Relaxed crystal structures

Sc2TiTa2S (P4/nmm), relaxed in PBEsol:
{"group": "P4/nmm", "origin": 2, "cell": {"a": 3.494, "c": 18.227}, "sites": [["Sc", "2c", 0.25, 0.25, 0.0616], ["Ta", "2c", 0.25, 0.25, 0.8457], ["Ta", "2c", 0.25, 0.25, 0.2305], ["Ti", "2c", 0.25, 0.25, 0.6965], ["Sc", "2c", 0.25, 0.25, 0.4133], ["S", "2c", 0.25, 0.25, 0.5617]]}
